Relaxed crystal structures

BaLaCo2O6 (P4/nmm), relaxed in r2SCAN:
{"group": "P4/nmm", "origin": 2, "cell": {"a": 5.541, "c": 7.593}, "sites": [["Ba", "2a", 0.75, 0.25, 0], ["La", "2b", 0.75, 0.25, 0.5], ["Co", "2c", 0.25, 0.25, 0.2464], ["Co", "2c", 0.25, 0.25, 0.7438], ["O", "2c", 0.25, 0.25, 1.0053], ["O", "2c", 0.25, 0.25, 0.4937], ["O", "8j", 0.5097, 0.5097, 0.2693]]}

BaLaCo2O6 (P42/mmc), relaxed in r2SCAN:
{"group": "P4_2/mmc", "cell": {"a": 5.559, "c": 7.535}, "sites": [["La", "2e", 0, 0, 0.25], ["Ba", "2f", 0.5, 0.5, 0.25], ["Co", "2c", 0, 0.5, 0], ["Co", "2d", 0, 0.5, 0.5], ["O", "4i", 0, 0.5, 0.2448], ["O", "8q", 0.2464, 0.2276, 0]]}

CoO2 (P-3m1), no spin, relaxed in r2SCAN:
{"group": "P-3m1", "cell": {"a": 2.785, "c": 4.221}, "sites": [["Co", "1a", 0, 0, 0], ["O", "2d", "1/3", "2/3", 0.2176]]}
